Relaxed structures from a DFT study of these cases:
- solid Sn(C5H10NS2)2(tBu)2 (C5H10NS2 has SMILES CC(C)N(C)C(=S)[S-]); molecular crystal, 2 formula units per primitive cell
- gaseous Sn(C5H10NS2)2(tBu)2 (C5H10NS2 has SMILES CC(C)N(C)C(=S)[S-]); 2 formula units per primitive cell

They can include metastable forms, forms that only their symmetry keeps from distorting, and reference structures, such as a clean host or a free molecule. Many lattices were held, and may come from another functional.

The crystal (SnC18H38N2S4), relaxed in rev-vdW-DF2 with the lattice free:
{"group": "P2/c", "cell": {"a": 11.129, "b": 6.845, "c": 18.344, "beta": 121.34}, "sites": [["C", "4g", 0.0283, 0.0737, 0.4095], ["C", "4g", 0.0833, 0.3412, 0.9119], ["C", "4g", 0.1761, 0.0045, 0.9711], ["C", "4g", 0.2321, 0.3914, 0.256], ["C", "4g", 0.2615, 0.2992, 0.0622], ["C", "4g", 0.2796, 0.0476, 0.4431], ["C", "4g", 0.3008, 0.2532, 0.7639], ["C", "4g", 0.3521, 0.4603, 0.7953], ["C", "4g", 0.4254, 0.4677, 0.8922], ["H", "4g", 0.0065, 0.0464, 0.1579], ["H", "4g", 0.0098, 0.3866, 0.5858], ["H", "4g", 0.0298, 0.2328, 0.4186], ["H", "4g", 0.0488, 0.259, 0.8529], ["H", "4g", 0.0507, 0.0112, 0.0782], ["H", "4g", 0.14, 0.4731, 0.9123], ["H", "4g", 0.1547, 0.4306, 0.2744], ["H", "4g", 0.1772, 0.3897, 0.1859], ["H", "4g", 0.2138, 0.0625, 0.534], ["H", "4g", 0.2196, 0.2144, 0.7792], ["H", "4g", 0.2461, 0.0151, 0.88], ["H", "4g", 0.2522, 0.2371, 0.6945], ["H", "4g", 0.2697, 0.2422, 0.2795], ["H", "4g", 0.2851, 0.2075, 0.4388], ["H", "4g", 0.3458, 0.4391, 0.91], ["H", "4g", 0.3857, 0.0069, 0.9896], ["H", "4g", 0.3865, 0.1452, 0.7958], ["H", "4g", 0.472, 0.3881, 0.4183], ["H", "4g", 0.492, 0.3563, 0.5765], ["N", "4g", 0.1763, 0.218, 0.9851], ["S", "4g", 0.2552, 0.4569, 0.5786], ["S", "4g", 0.3804, 0.152, 0.1468], ["Sn", "2f", 0.5, 0.4483, 0.25]]}

A free molecule (18 C, 38 H, 2 N, 4 S and 1 Sn atoms), relaxed in rev-vdW-DF2:
63
pbc="F F F"
H 2.401 3.6 3.556
H 3.84 4.318 2.763
H 3.807 2.577 3.188
H -2.681 -4.698 -1.454
H -3.839 -4.315 -2.767
H -4.082 -3.658 -1.118
H 2.663 6.106 -0.203
H 1.4 5.451 0.872
H 2.986 5.937 1.535
H 4.831 2.987 -0.1
H 5.1 4.41 0.946
H 4.726 4.634 -0.775
H -1.891 -3.074 -5.603
H -0.955 -3.702 -4.221
H -2.582 -4.348 -4.577
H -4.356 -1.124 -3.468
H -4.68 -2.763 -4.101
H -3.937 -1.539 -5.152
H -3.975 1.044 1.225
H -3.403 -0.511 0.569
H -2.971 1.019 -0.247
H -2.516 2.634 2.283
H -1.426 2.685 0.875
H -0.771 2.356 2.505
H -2.978 0.436 3.491
H -1.236 0.094 3.634
H -2.327 -1.089 2.843
H 1.496 -2.412 -1.398
H 0.487 -3.471 -0.371
H 2.26 -3.639 -0.358
H 0.463 -3.129 2.177
H 1.56 -1.923 2.925
H 2.223 -3.398 2.18
H 3.725 -2.022 0.648
H 3.05 -0.708 -0.348
H 3.137 -0.532 1.428
H 2.474 3.664 -0.479
H -1.913 -1.461 -3.739
S 1.489 1.062 2.67
S -1.885 -2.614 0.301
S 1.207 1.714 -0.244
S -0.939 -0.662 -1.77
C 1.852 2.061 1.337
C -1.856 -2.073 -1.314
N 2.654 3.138 1.505
N -2.553 -2.744 -2.26
C 3.207 3.425 2.826
C -3.333 -3.92 -1.88
C 2.482 5.468 0.675
C 4.504 4.017 0.108
C -1.965 -3.436 -4.567
C -3.97 -1.921 -4.121
C -3.121 0.538 0.731
C -1.617 2.172 1.83
C -2.11 -0.017 2.971
C 1.429 -2.909 -0.419
C 1.438 -2.623 2.082
C 2.943 -1.238 0.611
C 3.004 4.057 0.4
C -2.567 -2.343 -3.683
C -1.899 0.686 1.633
C 1.585 -1.922 0.734
Sn -0.09 -0.352 0.675

A free molecule (18 C, 38 H, 2 N, 4 S and 1 Sn atoms), relaxed in rev-vdW-DF2:
63
pbc="F F F"
H -0.23 -4.517 -2.312
H -1.794 -5.339 -2.593
H -1.337 -4.808 -0.947
H 3.317 -0.019 3.847
H 4.59 1.231 3.983
H 4.424 0.272 2.482
H -3.512 -3.586 -5.306
H -1.844 -3.052 -4.972
H -2.333 -4.74 -4.649
H -4.536 -3.761 -1.651
H -3.997 -5.178 -2.596
H -5.126 -4.011 -3.315
H 2.995 4.346 5.049
H 1.943 2.906 5.022
H 3.696 2.738 5.327
H 4.609 4.77 3.058
H 4.635 3.615 1.701
H 5.36 3.175 3.274
H -2.131 0.555 3.578
H -0.703 1.434 2.977
H -0.655 -0.345 3.151
H -3.494 -0.847 2.175
H -2.088 -1.819 1.675
H -3.163 -1.099 0.442
H -3.547 1.668 1.777
H -3.135 1.449 0.058
H -2.12 2.494 1.104
H 2.921 0.596 -1.261
H 2.383 2.245 -0.83
H 2.808 1.855 -2.516
H 0.061 3.068 -1.587
H -0.954 2.023 -2.632
H 0.544 2.744 -3.27
H 1.445 0.453 -3.919
H 1.487 -0.879 -2.737
H -0.078 -0.287 -3.365
H -3.419 -2.219 -3.245
H 2.379 3.747 2.728
S -2.237 -0.625 -1.946
S 0.895 2.597 1.279
S -0.143 -2.304 -0.608
S 1.87 -0.232 1.466
C -1.505 -2.145 -1.677
C 1.982 1.444 1.915
N -1.947 -3.275 -2.277
N 2.965 1.78 2.783
C -1.29 -4.554 -2.017
C 3.873 0.759 3.301
C -2.664 -3.69 -4.612
C -4.25 -4.108 -2.656
C 2.938 3.289 4.748
C 4.524 3.706 2.792
C -1.286 0.51 2.864
C -2.689 -0.934 1.418
C -2.703 1.56 1.066
C 2.33 1.462 -1.597
C 0.082 2.293 -2.37
C 0.926 0.018 -3.042
C -3.097 -3.27 -3.207
C 3.163 3.172 3.241
C -1.863 0.348 1.461
C 0.896 1.074 -1.942
Sn -0.169 0.248 -0.084
